Relaxed point defects in MgGa2SiAs4 (I-42m)

Each is one defect in a periodic cell, named by the atoms that it adds and removes. Nearby atoms may have rearranged, and its site needn't be the most stable one. Unless it was free, the lattice is the bulk crystal's, which may come from another functional.

One As vacancy (As23Ga12Mg6Si6, charge +3), relaxed in r2SCAN:
47
Lattice="2.8843 -8.6529 -5.5569 2.8843 8.6529 -5.5569 8.6529 -2.8843 5.5569" pbc="T T T"
Ga 5.823 -2.952 -8.307
As 4.561 -1.206 -7.033
As 7.144 -4.438 -6.904
As 10.216 -1.436 -6.937
As 4.344 4.417 -6.942
Si 5.746 -5.796 -5.596
Mg 8.635 -2.901 -5.519
Si 5.495 -0.261 -5.185
As 10.228 -4.389 -4.16
As 4.467 -4.35 -4.232
As 12.872 -1.362 -4.213
As 10.155 1.288 -4.208
As 7.065 4.362 -4.207
As 4.409 7.086 -4.197
As 7.129 -7.045 -4.146
As 7.157 -1.357 -4.082
As 4.382 1.375 -4.07
Ga 6.144 -8.932 -3.093
Ga 2.607 -5.368 -3.146
Ga 8.726 -5.737 -2.765
Ga 11.483 -2.814 -2.752
Ga 8.672 5.685 -2.828
Ga 5.749 -2.886 -2.707
Ga 2.794 -0.05 -2.737
Ga 8.659 0.04 -2.696
Ga 5.803 2.872 -2.701
As 10.029 -7.292 -1.402
As 7.33 -4.231 -1.422
As 4.218 -1.525 -1.374
As 1.494 1.539 -1.404
As 10.022 4.226 -1.398
As 9.987 -1.519 -1.346
As 7.324 1.554 -1.328
Si 8.659 -8.646 -0.058
Mg 11.588 -5.678 -0.109
Si 2.876 -2.907 -0.041
Si 8.639 -2.881 0.015
Mg 5.772 0.009 0.005
Mg 11.516 -0.026 0.032
Si 8.696 2.905 0.029
Mg 5.89 -5.666 0.079
As 10 -4.262 1.346
As 7.279 -1.549 1.381
As 10.021 1.54 1.414
Ga 8.601 -5.762 2.725
Ga 8.63 -0.001 2.753
Mg 8.663 -2.89 5.535

One As vacancy (As23Ga12Mg6Si6, charge -3), loosely relaxed in r2SCAN:
47
Lattice="2.8843 -8.6529 -5.5569 2.8843 8.6529 -5.5569 8.6529 -2.8843 5.5569" pbc="T T T"
Mg 5.76 0.01 -11.036
Ga 5.818 -2.775 -8.322
Ga 8.577 0.276 -7.994
Ga 6.052 2.798 -8.016
As 10.283 -1.368 -7.03
As 4.364 4.45 -7.005
As 7.155 -4.356 -6.939
As 4.596 -1.158 -6.899
Mg 7.967 2.195 -6.061
Si 5.804 -5.714 -5.555
Mg 2.991 -2.774 -5.619
Mg 8.714 -2.796 -5.553
Si 5.685 5.778 -5.558
Si 6.042 0.274 -5.494
Mg 2.911 2.891 -5.541
As 10.047 1.342 -4.352
As 7.113 4.266 -4.363
As 7.135 -7.104 -4.213
As 4.407 -4.394 -4.224
As 10.224 -4.382 -4.151
As 7.107 -1.378 -4.11
As 12.983 -1.245 -4.066
As 4.38 1.318 -4.117
As 4.514 7.225 -4.075
Ga 11.445 2.832 -2.86
Ga 8.626 5.667 -2.869
Ga 8.63 -5.75 -2.792
Ga 5.777 -2.95 -2.774
Ga 11.634 -2.839 -2.776
Ga 8.695 -0.045 -2.8
Ga 5.737 2.907 -2.803
Ga 2.844 -0.007 -2.749
As 10.036 -7.264 -1.388
As 4.212 -1.567 -1.385
As 10.008 -1.578 -1.363
As 7.319 1.532 -1.417
As 1.519 1.554 -1.357
As 10.009 4.234 -1.4
As 7.159 -4.405 -1.304
Si 8.7 -8.689 -0.007
Si 8.596 -2.96 -0.039
Mg 5.756 0.003 -0.031
Si 8.65 2.89 -0.002
As 9.973 -4.259 1.369
As 7.297 -1.566 1.353
As 10.028 1.574 1.41
Ga 8.653 0.004 2.776

One As vacancy (As23Ga12Mg6Si6, charge +1), loosely relaxed in r2SCAN:
47
Lattice="2.8843 -8.6529 -5.5569 2.8843 8.6529 -5.5569 8.6529 -2.8843 5.5569" pbc="T T T"
Ga 5.768 -2.847 -8.254
As 7.138 -4.386 -6.893
As 10.224 -1.428 -6.918
As 4.599 -1.171 -6.88
As 4.315 4.415 -6.918
Mg 8.25 2.471 -5.722
Si 5.756 -5.782 -5.598
Mg 2.969 -2.776 -5.603
Si 6.053 0.293 -5.567
Mg 8.638 -2.869 -5.454
As 7.162 -7.06 -4.173
As 4.477 -4.386 -4.175
As 12.868 -1.366 -4.171
As 10.117 1.329 -4.23
As 7.105 4.332 -4.246
As 4.423 7.092 -4.181
As 10.221 -4.389 -4.112
As 7.133 -1.292 -4.134
As 4.454 1.356 -4.146
Ga 6.123 -8.902 -3.054
Ga 2.654 -5.444 -3.04
Ga 2.893 -0.01 -2.816
Ga 11.445 2.895 -2.829
Ga 8.667 5.674 -2.841
Ga 8.677 -5.716 -2.713
Ga 11.564 -2.881 -2.683
Ga 5.811 -2.837 -2.736
Ga 8.679 -0.023 -2.736
Ga 5.741 2.904 -2.749
As 10.039 -7.277 -1.374
As 4.21 -1.538 -1.397
As 1.534 1.529 -1.43
As 7.319 1.558 -1.383
As 10.003 4.239 -1.356
As 7.157 -4.361 -1.327
As 9.963 -1.589 -1.326
Si 8.665 -8.627 -0.016
Si 8.577 -2.96 0.015
Si 2.889 -2.912 -0.032
Mg 0.031 0.021 -0.01
Mg 5.79 -0.008 -0.04
Si 8.649 2.889 0.04
Mg 11.493 -0.059 0.081
As 9.982 -4.264 1.382
As 7.281 -1.551 1.385
As 10.017 1.567 1.432
Ga 8.64 0.005 2.769

One As vacancy (As23Ga12Mg6Si6, charge -1), loosely relaxed in r2SCAN:
47
Lattice="2.8843 -8.6529 -5.5569 2.8843 8.6529 -5.5569 8.6529 -2.8843 5.5569" pbc="T T T"
Ga 5.801 -2.768 -8.294
As 7.183 -4.325 -6.952
As 10.143 -1.28 -7.028
As 4.433 4.322 -6.983
As 4.616 -1.151 -6.846
Mg 8.029 2.218 -5.936
Si 5.831 -5.703 -5.627
Mg 2.955 -2.767 -5.634
Si 5.738 5.733 -5.554
Mg 8.693 -2.794 -5.505
Mg 2.896 2.847 -5.484
Si 6.024 0.264 -5.385
As 7.187 -7.05 -4.271
As 4.478 -4.351 -4.257
As 10.061 1.32 -4.292
As 7.125 4.264 -4.326
As 4.461 7.176 -4.154
As 10.241 -4.353 -4.128
As 7.125 -1.375 -4.051
As 12.916 -1.321 -4.144
As 4.381 1.324 -4.051
Ga 11.466 2.804 -2.858
Ga 8.599 5.697 -2.872
Ga 5.698 -8.352 -2.784
Ga 3.083 -5.784 -2.844
Ga 8.65 -5.711 -2.777
Ga 5.76 2.9 -2.763
Ga 5.801 -2.933 -2.712
Ga 11.62 -2.851 -2.697
Ga 8.7 -0.053 -2.732
Ga 2.839 -0.025 -2.734
As 10.029 -7.263 -1.398
As 4.201 -1.581 -1.376
As 7.328 1.539 -1.376
As 1.525 1.566 -1.374
As 9.995 4.227 -1.413
As 7.156 -4.423 -1.28
As 9.993 -1.599 -1.303
Si 8.659 -8.643 -0.033
Si 8.578 -2.984 0.013
Mg 5.775 -0.037 -0.047
Si 8.656 2.902 0.027
Mg 11.527 5.766 -0.001
As 9.982 -4.282 1.398
As 7.291 -1.556 1.38
As 10.042 1.59 1.42
Ga 8.658 0.017 2.768

One As vacancy (As23Ga12Mg6Si6, charge +2, atomic moments summing to 0.4 μB), loosely relaxed in r2SCAN:
47
Lattice="2.8843 -8.6529 -5.5569 2.8843 8.6529 -5.5569 8.6529 -2.8843 5.5569" pbc="T T T"
Ga 5.79 -2.897 -8.283
As 4.55 -1.221 -6.957
As 7.138 -4.407 -6.895
As 10.219 -1.434 -6.931
As 4.321 4.417 -6.929
Si 5.746 -5.788 -5.601
Mg 2.94 -2.798 -5.623
Mg 8.582 2.799 -5.588
Mg 8.644 -2.89 -5.484
Mg 2.851 2.841 -5.491
Si 5.806 0.034 -5.404
As 7.141 -7.05 -4.162
As 4.471 -4.37 -4.2
As 12.869 -1.363 -4.192
As 10.144 1.295 -4.212
As 7.07 4.356 -4.217
As 4.415 7.092 -4.19
As 10.228 -4.395 -4.139
As 7.154 -1.351 -4.09
As 4.407 1.365 -4.096
Ga 6.133 -8.914 -3.072
Ga 2.621 -5.398 -3.098
Ga 2.846 -0.038 -2.782
Ga 11.458 2.897 -2.827
Ga 8.672 5.678 -2.835
Ga 8.703 -5.729 -2.745
Ga 5.77 -2.856 -2.724
Ga 11.526 -2.856 -2.718
Ga 8.669 -0.007 -2.714
Ga 5.757 2.884 -2.723
As 10.033 -7.286 -1.39
As 7.261 -4.279 -1.386
As 4.212 -1.53 -1.383
As 1.516 1.531 -1.425
As 7.32 1.553 -1.364
As 10.012 4.235 -1.373
As 9.982 -1.556 -1.332
Si 8.663 -8.642 -0.044
Si 2.875 -2.907 -0.039
Si 8.613 -2.915 0.019
Mg 0.022 0.011 -0.016
Mg 5.781 0.003 -0.019
Si 8.67 2.89 0.03
As 9.988 -4.265 1.366
As 7.277 -1.55 1.382
As 10.014 1.553 1.423
Ga 8.633 0 2.76

One As vacancy (As23Ga12Mg6Si6, charge -2, atomic moments summing to 0.6 μB), loosely relaxed in r2SCAN:
47
Lattice="2.8843 -8.6529 -5.5569 2.8843 8.6529 -5.5569 8.6529 -2.8843 5.5569" pbc="T T T"
Mg 5.758 0.009 -11.068
Ga 5.806 -2.768 -8.302
As 10.212 -1.332 -7.019
As 4.39 4.394 -6.993
As 7.166 -4.343 -6.947
As 4.598 -1.155 -6.868
Mg 7.968 2.185 -6.03
Si 5.816 -5.711 -5.592
Mg 2.969 -2.775 -5.626
Si 5.709 5.758 -5.553
Mg 8.695 -2.803 -5.524
Mg 2.9 2.872 -5.515
Si 6.016 0.253 -5.417
As 7.122 4.263 -4.351
As 7.176 -7.074 -4.251
As 10.046 1.333 -4.334
As 4.445 -4.369 -4.244
As 10.236 -4.365 -4.14
As 7.118 -1.382 -4.069
As 12.955 -1.275 -4.095
As 4.372 1.326 -4.077
As 4.489 7.205 -4.108
Ga 11.452 2.821 -2.865
Ga 8.613 5.684 -2.868
Ga 8.648 -5.729 -2.784
Ga 8.701 -0.043 -2.766
Ga 5.751 2.907 -2.784
Ga 5.787 -2.946 -2.736
Ga 11.628 -2.84 -2.738
Ga 2.837 -0.02 -2.742
Ga 5.721 -8.353 -2.629
Ga 3.156 -5.822 -2.642
As 10.034 -7.268 -1.392
As 4.204 -1.573 -1.379
As 7.326 1.539 -1.4
As 1.521 1.558 -1.367
As 10.007 4.233 -1.404
As 7.159 -4.419 -1.292
As 10.001 -1.586 -1.335
Si 8.683 -8.669 -0.015
Si 8.585 -2.97 -0.02
Mg 5.773 -0.02 -0.048
Si 8.654 2.897 0.012
As 9.974 -4.268 1.377
As 7.294 -1.561 1.364
As 10.034 1.585 1.416
Ga 8.656 0.01 2.771

One Mg vacancy (As24Ga12Mg5Si6, charge -2), relaxed in r2SCAN:
47
Lattice="2.8843 -8.6529 -5.5569 2.8843 8.6529 -5.5569 8.6529 -2.8843 5.5569" pbc="T T T"
Ga 5.823 -2.832 -8.421
Ga 8.591 -0.072 -8.407
Ga 5.702 2.825 -8.418
As 7.112 -4.407 -6.969
As 4.419 -1.356 -6.974
As 10.193 -1.336 -6.967
As 7.11 1.343 -6.982
As 4.443 4.411 -6.962
Si 5.738 -5.795 -5.614
Mg 8.67 -2.89 -5.58
Si 5.758 0.004 -5.573
Mg 2.891 2.9 -5.56
Mg 8.644 2.867 -5.572
Si 11.557 -0.023 -5.517
Si 5.75 5.782 -5.51
As 13.012 -1.491 -4.376
As 4.287 7.239 -4.373
As 7.089 -7.119 -4.182
As 4.421 -4.438 -4.187
As 10.202 -4.427 -4.181
As 7.114 -1.358 -4.184
As 4.409 1.341 -4.159
As 10.195 1.37 -4.154
As 7.145 4.414 -4.155
Ga 11.596 -2.833 -2.854
Ga 8.655 -5.784 -2.8
Ga 5.753 -2.891 -2.778
Ga 8.653 0.008 -2.784
Ga 5.777 2.886 -2.778
Ga 2.826 0.048 -2.707
Ga 11.49 2.938 -2.682
Ga 8.715 5.71 -2.689
As 9.995 -7.316 -1.39
As 7.315 -4.236 -1.393
As 4.225 -1.54 -1.38
As 10.017 -1.539 -1.404
As 7.304 1.528 -1.374
As 1.398 1.395 -1.205
As 10.153 4.374 -1.183
Mg 11.534 -5.77 -0.008
Si 8.665 -2.878 0.017
Mg 5.767 -0.014 0.025
Si 8.7 2.91 -0.03
As 10.003 -4.245 1.406
As 7.311 -1.54 1.415
As 9.994 1.527 1.399
Ga 8.714 -0.052 2.849

One Mg vacancy (As24Ga12Mg5Si6, charge -1, atomic moments summing to 0.5 μB), relaxed in r2SCAN:
47
Lattice="2.8843 -8.6529 -5.5569 2.8843 8.6529 -5.5569 8.6529 -2.8843 5.5569" pbc="T T T"
Ga 5.748 -2.852 -8.414
Ga 5.699 2.824 -8.442
As 7.109 -4.399 -6.982
As 4.406 -1.347 -6.977
As 10.189 -1.331 -6.968
As 7.091 1.361 -6.979
As 4.439 4.393 -6.979
Si 5.739 -5.776 -5.6
Mg 8.667 -2.889 -5.583
Si 5.759 -0.001 -5.572
Mg 2.887 2.892 -5.564
Mg 8.63 2.887 -5.564
Si 11.546 -0.01 -5.513
As 13.004 -1.495 -4.397
As 4.336 7.188 -4.333
As 7.116 -7.094 -4.187
As 4.424 -4.428 -4.18
As 10.199 -4.425 -4.181
As 7.12 -1.356 -4.191
As 4.407 1.344 -4.165
As 10.181 1.38 -4.157
As 7.117 4.444 -4.128
Ga 11.591 -2.828 -2.862
Ga 5.723 -8.648 -2.846
Ga 8.665 -5.768 -2.785
Ga 5.777 -2.893 -2.786
Ga 8.656 0.004 -2.792
Ga 5.763 2.88 -2.781
Ga 2.838 0.038 -2.716
Ga 11.505 2.926 -2.698
Ga 8.725 5.738 -2.683
As 9.992 -7.315 -1.377
As 7.315 -4.236 -1.381
As 4.252 -1.536 -1.4
As 10.019 -1.537 -1.413
As 7.307 1.53 -1.387
As 1.429 1.374 -1.179
As 10.167 4.335 -1.164
Mg 11.536 -5.769 -0.002
Si 2.886 -2.884 -0.026
Si 8.679 -2.882 0.011
Mg 5.774 -0.009 0.026
Si 8.682 2.892 -0.012
As 10.009 -4.244 1.409
As 7.318 -1.549 1.414
As 9.971 1.483 1.413
Ga 8.673 -0.079 2.882

One Ga vacancy (As24Ga11Mg6Si6, charge -3), relaxed in r2SCAN:
47
Lattice="2.8843 -8.6529 -5.5569 2.8843 8.6529 -5.5569 8.6529 -2.8843 5.5569" pbc="T T T"
Ga 5.768 -2.856 -8.345
Ga 8.569 0.058 -8.242
As 6.907 1.405 -7.104
As 4.576 4.386 -7.142
As 7.155 -4.425 -6.993
As 10.163 -1.339 -6.968
As 4.382 -1.402 -6.901
Mg 8.53 2.792 -5.692
Mg 3.01 2.953 -5.702
Mg 8.667 -2.898 -5.56
Si 5.855 -0.019 -5.607
Si 5.652 5.786 -5.62
Si 5.789 -5.683 -5.507
Si 11.536 -0.083 -5.492
Mg 2.959 -3.004 -5.409
Mg 14.332 -2.747 -5.422
As 7.104 4.44 -4.265
As 7.118 -7.145 -4.163
As 4.437 1.329 -4.23
As 10.167 1.403 -4.216
As 4.405 7.176 -4.172
As 10.181 -4.451 -4.145
As 7.124 -1.385 -4.146
As 4.384 -4.608 -4.007
As 12.929 -1.165 -3.973
Ga 5.722 -2.948 -2.841
Ga 11.606 -2.866 -2.841
Ga 2.89 0.022 -2.779
Ga 8.696 -0.005 -2.819
Ga 5.787 2.887 -2.85
Ga 8.605 5.761 -2.792
Ga 8.64 -5.803 -2.74
Ga 11.55 2.862 -2.689
As 7.292 -4.243 -1.365
As 4.24 -1.532 -1.391
As 10.032 -1.547 -1.397
As 7.323 1.534 -1.418
As 10.001 4.294 -1.359
As 10.002 -7.324 -1.327
As 1.559 1.548 -1.34
Si 8.676 -2.888 0.004
Mg 5.78 -0.001 -0.005
Si 8.661 2.893 0.001
As 10.035 1.501 1.349
As 10.001 -4.249 1.401
As 7.314 -1.541 1.397
Ga 8.673 0.006 2.813

One Ga vacancy (As24Ga11Mg6Si6, charge -2, atomic moments summing to 0.5 μB), relaxed in r2SCAN:
47
Lattice="2.8843 -8.6529 -5.5569 2.8843 8.6529 -5.5569 8.6529 -2.8843 5.5569" pbc="T T T"
Ga 5.763 -2.865 -8.355
Ga 8.613 0.027 -8.313
As 4.554 4.377 -7.103
As 7.143 -4.421 -6.995
As 10.164 -1.352 -6.967
As 7.053 1.371 -6.991
As 4.366 -1.412 -6.916
Mg 2.978 2.94 -5.682
Mg 8.656 -2.903 -5.568
Si 5.788 -0.027 -5.595
Si 5.665 5.791 -5.613
Si 5.784 -5.686 -5.522
Si 11.548 -0.086 -5.514
Mg 2.949 -3.013 -5.402
Mg 14.32 -2.736 -5.436
As 7.128 -7.134 -4.177
As 10.174 -4.451 -4.159
As 7.121 -1.374 -4.167
As 4.414 1.338 -4.213
As 10.179 1.374 -4.212
As 7.088 4.456 -4.235
As 4.383 7.175 -4.191
As 4.378 -4.641 -3.982
As 12.919 -1.166 -3.949
Ga 5.712 -2.943 -2.855
Ga 11.577 -2.872 -2.853
Ga 2.878 0.013 -2.766
Ga 8.674 -0.003 -2.813
Ga 5.778 2.886 -2.837
Ga 8.625 5.764 -2.798
Ga 8.653 -5.799 -2.747
Ga 11.555 2.863 -2.719
As 7.316 -4.218 -1.39
As 4.24 -1.536 -1.395
As 10.024 -1.544 -1.406
As 7.316 1.538 -1.418
As 10.01 4.291 -1.368
As 10.008 -7.326 -1.333
As 1.553 1.549 -1.343
Mg 5.711 -5.758 -0.071
Si 8.679 -2.877 0.001
Mg 5.786 -0.007 -0.014
Si 8.661 2.897 -0.01
As 10.022 1.509 1.347
As 10.002 -4.249 1.395
As 7.318 -1.536 1.394
Ga 8.675 0.005 2.804

One Si vacancy (As24Ga12Mg6Si5, charge -4), relaxed in r2SCAN:
47
Lattice="2.8843 -8.6529 -5.5569 2.8843 8.6529 -5.5569 8.6529 -2.8843 5.5569" pbc="T T T"
Mg 5.744 -0.007 -11.03
Ga 5.617 -2.82 -8.275
As 10.157 -1.325 -6.965
As 7.094 -4.337 -6.935
As 4.562 -1.196 -6.857
As 6.981 1.217 -6.887
As 4.451 4.379 -6.939
Mg 2.967 -2.778 -5.678
Si 5.766 -5.701 -5.56
Mg 8.558 2.771 -5.641
Mg 8.571 -2.784 -5.463
Si 11.538 -0.009 -5.545
Mg 2.991 2.797 -5.44
As 7.146 -7.116 -4.249
As 10.166 -4.405 -4.235
As 4.433 -4.336 -4.193
As 7.009 -1.215 -4.244
As 4.549 1.209 -4.241
As 10.155 1.32 -4.157
As 7.085 4.365 -4.174
As 12.86 -1.334 -4.116
As 4.43 7.103 -4.132
Ga 8.649 -5.756 -2.814
Ga 5.93 -2.833 -2.837
Ga 8.623 -0.174 -2.809
Ga 2.94 0.142 -2.816
Ga 5.592 2.839 -2.815
Ga 11.557 2.845 -2.773
Ga 8.605 5.747 -2.781
Ga 5.712 -8.504 -2.746
Ga 3.04 -5.8 -2.746
Ga 11.585 -3.023 -2.701
As 7.316 1.538 -1.468
As 10.003 -7.282 -1.386
As 4.23 -1.554 -1.436
As 10.002 4.225 -1.381
As 7.303 -4.291 -1.33
As 10.073 -1.561 -1.338
As 1.496 1.54 -1.326
Mg 5.79 -0.012 -0.087
Si 2.891 -2.865 0.002
Si 8.691 -2.913 0.01
Si 8.617 2.849 -0.021
As 9.999 1.499 1.331
As 10.036 -4.241 1.421
As 7.295 -1.557 1.38
Ga 8.654 0.002 2.783

One Si vacancy (As24Ga12Mg6Si5, charge -3, atomic moments summing to 0.5 μB), relaxed in r2SCAN:
47
Lattice="2.8843 -8.6529 -5.5569 2.8843 8.6529 -5.5569 8.6529 -2.8843 5.5569" pbc="T T T"
Mg 5.763 0.005 -11.043
Ga 5.613 -2.825 -8.299
As 7.089 -4.35 -6.965
As 10.143 -1.313 -6.968
As 4.535 -1.216 -6.884
As 6.988 1.23 -6.9
As 4.457 4.364 -6.944
Mg 8.567 2.789 -5.674
Si 5.775 -5.705 -5.565
Si 11.533 -0.004 -5.556
Mg 8.509 -2.731 -5.515
Mg 3.036 2.736 -5.491
Si 5.749 5.758 -5.521
As 10.141 -4.376 -4.255
As 7.144 -7.11 -4.247
As 4.427 -4.333 -4.213
As 6.919 -1.133 -4.165
As 4.637 1.122 -4.174
As 10.157 1.341 -4.172
As 7.1 4.354 -4.168
As 12.867 -1.319 -4.136
As 4.424 7.105 -4.127
Ga 5.709 -8.497 -2.755
Ga 3.045 -5.799 -2.762
Ga 8.654 -5.751 -2.826
Ga 5.849 -2.832 -2.788
Ga 8.632 -0.091 -2.773
Ga 2.939 0.067 -2.777
Ga 5.679 2.832 -2.767
Ga 11.55 2.843 -2.763
Ga 8.602 5.746 -2.766
Ga 11.594 -3.02 -2.747
As 9.997 -7.285 -1.4
As 7.312 -4.267 -1.36
As 4.21 -1.574 -1.375
As 10.067 -1.577 -1.367
As 1.518 1.544 -1.354
As 7.331 1.539 -1.404
As 10.013 4.237 -1.376
Mg 11.604 -5.676 -0.142
Mg 5.786 -0.02 -0.053
Si 8.687 -2.911 0.014
Si 8.643 2.875 -0.005
As 10.022 1.474 1.317
As 10.035 -4.26 1.413
As 7.293 -1.566 1.389
Ga 8.652 0.002 2.772

One interstitial As atom (As25Ga12Mg6Si6, charge +1), loosely relaxed in r2SCAN:
49
Lattice="2.8843 -8.6529 -5.5569 2.8843 8.6529 -5.5569 8.6529 -2.8843 5.5569" pbc="T T T"
Ga 8.856 -0.818 -8.384
Ga 5.681 -2.938 -8.325
As 4.403 -1.321 -6.974
As 4.332 4.418 -6.974
As 7.072 -4.411 -6.939
As 10.424 -1.699 -6.863
As 6.71 1.857 -6.672
Si 5.658 -5.696 -5.586
Mg 14.382 -2.866 -5.557
Si 11.473 0.01 -5.569
Si 5.754 5.686 -5.603
Mg 8.599 -2.927 -5.507
Si 5.688 0.036 -5.541
As 4.316 6.977 -4.271
As 7.047 -6.966 -4.153
As 10.229 -4.363 -4.162
As 4.367 -4.327 -4.194
As 7.098 -1.293 -4.203
As 12.853 -1.322 -4.213
As 10.116 1.341 -4.159
As 4.344 1.334 -4.115
As 7.049 4.44 -4.058
Ga 2.733 -5.612 -2.915
Ga 8.699 -5.658 -2.79
Ga 5.751 -2.823 -2.79
Ga 11.543 -2.815 -2.766
Ga 2.811 -0.016 -2.752
Ga 11.526 2.854 -2.812
Ga 8.82 5.588 -2.788
Ga 8.593 0.023 -2.732
Ga 5.714 2.846 -2.729
As 6.032 -7.356 -1.904
As 9.924 -7.293 -1.406
As 7.306 -4.151 -1.404
As 4.187 -1.536 -1.376
As 10 -1.489 -1.391
As 1.473 1.541 -1.38
As 10.071 4.119 -1.357
As 7.219 1.509 -1.305
Mg 11.481 -5.727 -0.062
Si 8.664 -2.834 -0.01
Mg 11.512 0.005 0.03
Si 8.622 2.869 0.023
Mg 5.804 -5.571 0.135
Mg 5.673 -0.047 0.091
As 9.967 -4.232 1.37
As 7.283 -1.556 1.396
As 9.932 1.492 1.403
Ga 8.582 -0.004 2.806

One interstitial As atom (As25Ga12Mg6Si6, charge +3), relaxed in r2SCAN:
49
Lattice="2.8843 -8.6529 -5.5569 2.8843 8.6529 -5.5569 8.6529 -2.8843 5.5569" pbc="T T T"
Mg 5.775 0.005 -11.078
Ga 5.819 -2.822 -8.293
Ga 8.65 -0.069 -8.293
As 7.138 1.364 -6.978
As 4.378 4.372 -6.982
As 7.169 -4.382 -6.949
As 10.16 -1.362 -6.897
As 4.443 -1.339 -6.91
Si 5.853 -5.757 -5.619
Si 5.815 0.015 -5.561
Mg 8.635 2.866 -5.555
Si 5.702 5.693 -5.562
Mg 2.897 -2.86 -5.544
Mg 8.651 -2.886 -5.5
Si 11.498 -0.018 -5.512
Mg 2.914 2.867 -5.53
As 4.456 -4.499 -4.226
As 7.128 -1.335 -4.155
As 12.896 -1.343 -4.179
As 4.469 1.35 -4.164
As 10.169 1.378 -4.164
As 7.125 4.41 -4.184
As 4.44 7.117 -4.192
As 10.237 -4.369 -4.128
As 7.163 -7.037 -4.043
Ga 5.748 -2.903 -2.887
Ga 2.861 -0.009 -2.9
Ga 2.886 -5.781 -2.797
Ga 8.693 -0.041 -2.782
Ga 5.758 2.916 -2.772
Ga 11.609 -2.856 -2.735
Ga 8.562 5.783 -2.742
Ga 8.634 -5.522 -2.604
As 4.043 -1.724 -1.587
As 9.949 -7.299 -1.367
As 10.051 -1.505 -1.395
As 7.386 1.582 -1.355
As 10.052 4.296 -1.432
As 7.19 -4.106 -1.318
As 1.646 1.445 -1.335
Mg 5.516 -0.206 -0.39
Si 8.653 -2.784 -0.059
Si 8.757 2.982 0.023
As 9.913 -4.186 1.335
As 6.881 1.125 1.318
As 10.085 1.578 1.409
As 7.351 -1.458 1.491
Ga 8.655 -5.768 2.771
Ga 8.873 0.019 2.945

One interstitial As atom (As25Ga12Mg6Si6, charge -1), loosely relaxed in r2SCAN:
49
Lattice="2.8843 -8.6529 -5.5569 2.8843 8.6529 -5.5569 8.6529 -2.8843 5.5569" pbc="T T T"
Ga 5.726 -2.811 -8.284
As 10.208 -1.336 -7.074
As 4.333 -1.282 -6.954
As 7.12 -4.319 -6.941
As 4.377 4.397 -6.912
As 7.615 0.326 -5.971
Si 5.793 -5.721 -5.605
Mg 8.499 -2.579 -5.566
Mg 2.888 -8.62 -5.544
Si 5.703 5.744 -5.498
Mg 8.572 2.736 -5.436
Si 5.578 -0.221 -5.227
As 7.32 -7.09 -4.438
As 4.396 -4.321 -4.306
As 10.117 -4.287 -4.251
As 12.817 -1.338 -4.258
As 7.102 4.407 -4.171
As 4.383 7.136 -4.165
As 10.254 1.318 -4.128
As 4.323 1.363 -4.059
As 6.908 -1.557 -3.779
Ga 5.911 -8.583 -3.047
Ga 2.72 -5.63 -2.984
Ga 8.654 -5.734 -2.86
Ga 11.483 -2.815 -2.799
Ga 8.612 -0.018 -2.816
Ga 2.831 -0.015 -2.693
Ga 5.741 2.934 -2.748
Ga 11.555 2.861 -2.743
Ga 5.64 -3.165 -2.525
As 4.695 -6.649 -2.167
As 9.988 -7.29 -1.47
As 9.983 -1.52 -1.369
As 1.502 1.578 -1.375
As 7.345 1.602 -1.446
As 10.037 4.26 -1.403
As 4.164 -1.602 -1.316
As 7.312 -4.408 -1.236
Mg 5.897 -0.075 -0.196
Si 8.628 -8.636 -0.088
Mg 11.469 -5.725 -0.101
Si 8.684 -2.928 -0.003
Mg 11.49 -0.001 0.036
Si 8.632 2.97 -0.01
As 7.335 -1.551 1.333
As 10.018 -4.254 1.422
As 9.981 1.61 1.382
Ga 5.818 -2.888 2.75
Ga 8.645 0.021 2.734

One interstitial As atom (As25Ga12Mg6Si6, charge -3), loosely relaxed in r2SCAN:
49
Lattice="2.8843 -8.6529 -5.5569 2.8843 8.6529 -5.5569 8.6529 -2.8843 5.5569" pbc="T T T"
Ga 5.765 -2.855 -8.469
As 7.171 -4.277 -7.056
As 7.156 1.29 -7.095
As 4.459 -1.358 -7.012
As 4.444 4.43 -7.02
As 9.723 -0.468 -6.252
Si 5.79 -5.583 -5.666
Mg 8.862 -2.86 -5.672
Mg 2.937 -2.886 -5.609
Si 5.827 -0.022 -5.608
Mg 2.928 2.889 -5.605
As 4.266 7.058 -4.502
As 7.159 4.14 -4.433
As 7.097 -6.962 -4.335
As 4.449 -4.346 -4.162
As 7.183 -1.386 -4.196
As 13.02 -1.338 -4.201
As 4.439 1.304 -4.225
As 10.204 -4.442 -4.148
As 10.335 1.521 -3.862
Ga 5.63 -8.672 -3.242
Ga 11.615 -2.866 -2.855
Ga 2.931 -5.755 -2.788
Ga 8.655 -5.783 -2.754
Ga 2.965 -0.018 -2.782
Ga 5.791 2.87 -2.838
Ga 5.823 -2.848 -2.728
Ga 8.672 0.042 -2.75
Ga 7.58 5.171 -2.225
As 10.096 -1.541 -1.471
As 1.614 1.612 -1.468
As 9.811 4.346 -1.455
As 10.056 -7.32 -1.389
As 7.359 -4.247 -1.348
As 4.307 -1.515 -1.315
As 7.247 1.491 -1.346
Mg 5.987 -6.095 -0.127
Si 2.943 -2.991 -0.058
Si 8.808 -2.874 -0.022
Si 8.655 2.899 -0.025
Mg 5.844 -0.074 0.243
Si 8.769 -8.449 0.272
As 10.002 1.517 1.323
As 10.113 -4.264 1.394
As 7.427 -1.724 1.411
As 4.888 -1.128 2.732
Ga 8.65 -0.049 2.664
Ga 8.7 -5.539 2.985
Mg 8.584 -2.799 5.287
